Relaxed structures: F-43m BeSe(110) on P63/mmc MoSe2(0001)

6 cells of BeSe(110) on 12 of MoSe2(0001), with [001] along [1-210]; the film is strained by +4.8% and −3.7% in the plane and +0.7% along its normal. The learned potential PET-MAD placed the film on the substrate, for up to three pairs of terminations. DFT then relaxed up to 6 Å on each side of the interface, with the rest of the substrate held and the rest of the film rigid, and the same atoms of each slab alone.

The interface (60 Be, 48 Mo and 156 Se atoms), relaxed in r2SCAN+rVV10:
264
Lattice="-4.9649 -8.5995 0 9.9299 -5.733 0 0 0 57.6" pbc="T T F"
Se 3.315 -13.377 7.223
Se -1.65 -10.511 7.223
Se 1.66 -10.511 7.223
Se 4.97 -10.511 7.223
Se -3.305 -7.644 7.223
Se 0.005 -7.644 7.223
Se 3.315 -7.644 7.223
Se 6.625 -7.644 7.223
Se -1.65 -4.778 7.223
Se 1.66 -4.778 7.223
Se 4.97 -4.778 7.223
Se 0.005 -1.911 7.223
Mo 4.968 -12.422 8.877
Mo 0.003 -9.556 8.877
Mo 3.313 -9.556 8.877
Mo 6.623 -9.556 8.877
Mo -1.652 -6.689 8.877
Mo 1.658 -6.689 8.877
Mo 4.968 -6.69 8.877
Mo 8.278 -6.689 8.877
Mo 0.003 -3.823 8.877
Mo 3.313 -3.823 8.877
Mo 6.623 -3.823 8.877
Mo 1.658 -0.956 8.877
Se 1.657 -10.512 10.526
Se 4.967 -10.512 10.526
Se -3.308 -7.646 10.526
Se 0.002 -7.646 10.526
Se 3.312 -7.646 10.526
Se 6.622 -7.646 10.526
Se -1.653 -4.779 10.526
Se 1.657 -4.779 10.526
Se 4.967 -4.779 10.526
Se 8.277 -4.779 10.526
Se 0.002 -1.912 10.526
Se 3.312 -1.913 10.526
Se 4.965 -12.422 13.811
Se 0 -9.555 13.811
Se 3.31 -9.555 13.811
Se 6.62 -9.555 13.811
Se -1.655 -6.688 13.811
Se 1.655 -6.689 13.811
Se 4.965 -6.689 13.811
Se 8.275 -6.688 13.811
Se 0 -3.822 13.811
Se 3.31 -3.822 13.811
Se 6.62 -3.822 13.811
Se 1.655 -0.955 13.811
Mo 1.655 -10.511 15.47
Mo 4.965 -10.511 15.47
Mo -3.31 -7.644 15.47
Mo 0 -7.644 15.47
Mo 3.31 -7.644 15.47
Mo 6.62 -7.644 15.47
Mo -1.655 -4.777 15.47
Mo 1.655 -4.777 15.47
Mo 4.965 -4.777 15.47
Mo 8.275 -4.778 15.47
Mo 0 -1.911 15.47
Mo 3.31 -1.911 15.47
Se 4.965 -12.422 17.13
Se 0 -9.555 17.13
Se 3.31 -9.555 17.13
Se 6.62 -9.555 17.13
Se -1.655 -6.688 17.13
Se 1.655 -6.689 17.13
Se 4.965 -6.689 17.13
Se 8.275 -6.688 17.13
Se 0 -3.822 17.13
Se 3.31 -3.822 17.13
Se 6.62 -3.822 17.13
Se 1.655 -0.955 17.13
Se 1.655 -10.511 20.374
Se 4.965 -10.511 20.374
Se -3.31 -7.644 20.374
Se 0 -7.644 20.374
Se 3.31 -7.644 20.374
Se 6.62 -7.644 20.374
Se -1.655 -4.777 20.374
Se 1.655 -4.777 20.374
Se 4.965 -4.777 20.374
Se 8.275 -4.778 20.374
Se 0 -1.911 20.374
Se 3.31 -1.911 20.374
Mo 4.965 -12.422 22.033
Mo 0 -9.555 22.033
Mo 3.31 -9.555 22.033
Mo 6.62 -9.555 22.033
Mo -1.655 -6.688 22.033
Mo 1.655 -6.689 22.033
Mo 4.965 -6.689 22.033
Mo 8.275 -6.688 22.033
Mo 0 -3.822 22.033
Mo 3.31 -3.822 22.033
Mo 6.62 -3.822 22.033
Mo 1.655 -0.955 22.033
Se 1.655 -10.511 23.692
Se 4.965 -10.511 23.692
Se -3.31 -7.644 23.692
Se 0 -7.644 23.692
Se 3.31 -7.644 23.692
Se 6.62 -7.644 23.692
Se -1.655 -4.777 23.692
Se 1.655 -4.777 23.692
Se 4.965 -4.777 23.692
Se 8.275 -4.778 23.692
Se 0 -1.911 23.692
Se 3.31 -1.911 23.692
Se 1.651 -12.412 26.933
Se 4.975 -12.42 26.927
Se 6.63 -9.553 26.929
Se 3.302 -9.542 26.932
Se 4.963 -6.68 26.932
Se 8.285 -6.687 26.929
Se -3.301 -9.55 26.957
Se -0.005 -9.546 26.96
Se -1.646 -6.686 26.956
Se 1.65 -6.676 26.961
Se 0.008 -3.82 26.955
Se 3.3 -3.809 26.959
Mo 3.313 -13.373 28.58
Mo -1.653 -10.504 28.625
Mo 1.661 -10.505 28.601
Mo 4.961 -10.501 28.575
Mo -3.308 -7.633 28.608
Mo 0.002 -7.639 28.622
Mo 3.316 -7.638 28.599
Mo 6.626 -7.637 28.582
Mo -1.655 -4.773 28.606
Mo 1.657 -4.769 28.626
Mo 4.964 -4.771 28.593
Mo -0.001 -1.903 28.603
Se 4.955 -12.4 30.231
Se 6.604 -9.548 30.235
Se 4.982 -6.683 30.235
Se 6.628 -3.828 30.239
Se 0.017 -9.555 30.272
Se 3.321 -9.551 30.256
Se -3.321 -9.544 30.268
Se -1.659 -6.677 30.279
Se 1.668 -6.691 30.273
Se 8.27 -6.676 30.252
Se -0.009 -3.806 30.266
Se 3.321 -3.819 30.282
Se 5.016 -13.281 33.685
Se 1.711 -11.347 33.675
Se -1.605 -9.446 33.668
Se 7.506 -8.961 33.674
Se 4.178 -7.064 33.686
Se 0.882 -5.147 33.668
Be 5.37 -8.841 34.178
Be 2.047 -6.934 34.178
Be -1.252 -5.019 34.171
Be 7.846 -4.539 34.178
Be 4.539 -2.628 34.17
Be 1.23 -0.73 34.178
Be 5.605 -12.256 35.564
Be 2.293 -10.339 35.564
Se 4.565 -10.236 35.621
Be -1.018 -8.433 35.558
Se 1.248 -8.324 35.626
Be 8.089 -7.953 35.564
Se -2.057 -6.412 35.618
Be 4.771 -6.042 35.564
Se 7.041 -5.935 35.621
Be 1.466 -4.134 35.559
Se 3.735 -4.021 35.618
Se 0.426 -2.117 35.626
Se 4.982 -13.33 37.443
Se 1.673 -11.418 37.442
Se -1.638 -9.508 37.441
Se 7.465 -9.03 37.442
Se 4.154 -7.119 37.443
Se 0.845 -5.208 37.441
Be 5.198 -9.135 37.464
Be 1.886 -7.223 37.466
Be -1.422 -5.314 37.463
Be 7.679 -4.835 37.464
Be 4.37 -2.924 37.463
Be 1.061 -1.013 37.466
Be 5.606 -12.247 39.28
Be 2.296 -10.336 39.28
Se 4.564 -10.232 39.279
Be -1.014 -8.425 39.28
Se 1.254 -8.321 39.279
Be 8.088 -7.947 39.28
Se -2.056 -6.41 39.279
Be 4.779 -6.036 39.28
Se 7.046 -5.932 39.279
Be 1.468 -4.125 39.28
Se 3.736 -4.021 39.279
Se 0.426 -2.11 39.279
Se 4.977 -13.337 41.115
Se 1.667 -11.426 41.115
Se -1.643 -9.515 41.115
Be 5.192 -9.141 41.116
Se 7.46 -9.037 41.115
Be 1.882 -7.23 41.116
Se 4.15 -7.126 41.115
Be -1.428 -5.319 41.116
Se 0.84 -5.215 41.115
Be 7.675 -4.841 41.116
Be 4.365 -2.93 41.116
Be 1.055 -1.019 41.116
Be 5.606 -12.247 42.952
Be 2.296 -10.336 42.952
Se 4.564 -10.232 42.951
Be -1.014 -8.425 42.952
Se 1.254 -8.321 42.951
Be 8.088 -7.947 42.952
Se -2.056 -6.41 42.951
Be 4.779 -6.036 42.952
Se 7.046 -5.932 42.951
Be 1.468 -4.125 42.952
Se 3.736 -4.021 42.951
Se 0.426 -2.11 42.951
Se 4.977 -13.337 44.787
Se 1.667 -11.426 44.787
Se -1.643 -9.515 44.787
Be 5.192 -9.141 44.787
Se 7.46 -9.037 44.787
Be 1.882 -7.23 44.787
Se 4.15 -7.126 44.787
Be -1.428 -5.319 44.787
Se 0.84 -5.215 44.787
Be 7.675 -4.841 44.787
Be 4.365 -2.93 44.787
Be 1.055 -1.019 44.787
Be 5.61 -12.239 46.597
Be 2.3 -10.328 46.597
Se 4.568 -10.224 46.621
Be -1.01 -8.417 46.597
Se 1.258 -8.313 46.621
Be 8.092 -7.939 46.597
Se -2.052 -6.402 46.621
Be 4.782 -6.028 46.597
Se 7.051 -5.924 46.621
Be 1.472 -4.117 46.597
Se 3.74 -4.013 46.621
Se 0.431 -2.102 46.621
Se 4.977 -13.334 48.439
Se 1.667 -11.423 48.439
Se -1.643 -9.512 48.439
Se 7.46 -9.034 48.439
Se 4.15 -7.123 48.439
Se 0.84 -5.212 48.439
Be 5.187 -9.146 48.503
Be 1.877 -7.235 48.503
Be -1.433 -5.324 48.503
Be 7.669 -4.846 48.503
Be 4.359 -2.935 48.503
Be 1.05 -1.024 48.503
Be 5.789 -11.92 49.866
Be 2.479 -10.009 49.866
Be -0.831 -8.098 49.866
Be 8.272 -7.62 49.866
Be 4.962 -5.709 49.866
Be 1.652 -3.798 49.866
Se 4.606 -10.15 50.394
Se 1.296 -8.239 50.394
Se -2.014 -6.328 50.394
Se 7.088 -5.851 50.394
Se 3.779 -3.939 50.394
Se 0.468 -2.029 50.394

The strained slab of F-43m BeSe(110) alone (60 Be and 60 Se atoms), relaxed in r2SCAN+rVV10:
120
Lattice="-4.9649 -8.5995 0 9.9299 -5.733 0 0 0 30.24" pbc="T T F"
Se 5.02 -13.258 6.761
Se 1.709 -11.347 6.761
Se -1.6 -9.436 6.759
Se 7.501 -8.96 6.76
Se 4.192 -7.047 6.76
Se 0.883 -5.137 6.76
Be 2.893 -13.116 7.291
Be -0.418 -11.207 7.29
Be -3.726 -9.295 7.29
Be 5.375 -8.817 7.288
Be 2.066 -6.906 7.288
Be -1.244 -4.995 7.289
Be -1.018 -8.432 8.65
Be 4.775 -6.043 8.649
Be 1.463 -4.132 8.65
Be 5.602 -12.252 8.65
Be 2.291 -10.342 8.65
Se 4.563 -10.23 8.715
Se 1.254 -8.32 8.714
Be 8.083 -7.955 8.651
Se -2.056 -6.41 8.715
Se 7.047 -5.933 8.715
Se 3.735 -4.022 8.715
Se 0.425 -2.11 8.715
Se 4.982 -13.332 10.531
Se 1.672 -11.421 10.532
Se -1.638 -9.509 10.532
Se 7.464 -9.033 10.532
Se 4.155 -7.121 10.531
Se 0.845 -5.21 10.531
Be 5.196 -9.136 10.557
Be 1.886 -7.225 10.556
Be -1.424 -5.314 10.556
Be 7.679 -4.837 10.556
Be 4.369 -2.925 10.555
Be 1.058 -1.015 10.555
Be 5.606 -12.25 12.366
Be 2.296 -10.339 12.366
Se 4.563 -10.235 12.366
Be -1.014 -8.428 12.366
Se 1.253 -8.324 12.366
Be 8.088 -7.95 12.366
Se -2.057 -6.413 12.366
Be 4.778 -6.039 12.366
Se 7.046 -5.936 12.366
Be 1.468 -4.128 12.366
Se 3.736 -4.025 12.366
Se 0.426 -2.114 12.366
Se 4.977 -13.341 14.202
Se 1.667 -11.43 14.202
Se -1.643 -9.519 14.202
Be 5.192 -9.145 14.202
Se 7.46 -9.041 14.202
Be 1.882 -7.234 14.202
Se 4.15 -7.13 14.202
Be -1.428 -5.323 14.202
Se 0.84 -5.219 14.202
Be 7.674 -4.845 14.202
Be 4.364 -2.934 14.202
Be 1.054 -1.023 14.202
Be 5.606 -12.25 16.038
Be 2.296 -10.339 16.038
Se 4.563 -10.235 16.037
Be -1.014 -8.428 16.038
Se 1.253 -8.324 16.037
Be 8.088 -7.95 16.038
Se -2.057 -6.413 16.037
Be 4.778 -6.039 16.038
Se 7.046 -5.936 16.037
Be 1.468 -4.128 16.038
Se 3.736 -4.025 16.037
Se 0.426 -2.114 16.037
Se 4.977 -13.341 17.873
Se 1.667 -11.43 17.873
Se -1.643 -9.519 17.873
Be 5.192 -9.145 17.874
Se 7.46 -9.041 17.873
Be 1.882 -7.234 17.874
Se 4.15 -7.13 17.873
Be -1.428 -5.323 17.874
Se 0.84 -5.219 17.873
Be 7.674 -4.845 17.874
Be 4.364 -2.934 17.874
Be 1.054 -1.023 17.874
Be 5.61 -12.242 19.684
Be 2.3 -10.331 19.684
Se 4.568 -10.227 19.708
Be -1.01 -8.42 19.684
Se 1.258 -8.316 19.708
Be 8.092 -7.943 19.684
Se -2.052 -6.405 19.708
Be 4.782 -6.032 19.684
Se 7.05 -5.928 19.708
Be 1.472 -4.121 19.684
Se 3.74 -4.017 19.708
Se 0.43 -2.106 19.708
Se 4.977 -13.337 21.525
Se 1.667 -11.426 21.525
Se -1.643 -9.515 21.525
Se 7.459 -9.038 21.525
Se 4.149 -7.127 21.525
Se 0.839 -5.216 21.525
Be 5.187 -9.149 21.59
Be 1.877 -7.238 21.59
Be -1.433 -5.327 21.59
Be 7.669 -4.85 21.59
Be 4.359 -2.939 21.59
Be 1.049 -1.028 21.59
Be 5.789 -11.923 22.953
Be 2.479 -10.012 22.953
Be -0.831 -8.101 22.953
Be 8.272 -7.623 22.953
Be 4.962 -5.712 22.953
Be 1.652 -3.801 22.953
Se 4.606 -10.154 23.481
Se 1.296 -8.243 23.481
Se -2.014 -6.332 23.481
Se 7.088 -5.854 23.481
Se 3.778 -3.943 23.481
Se 0.468 -2.032 23.481
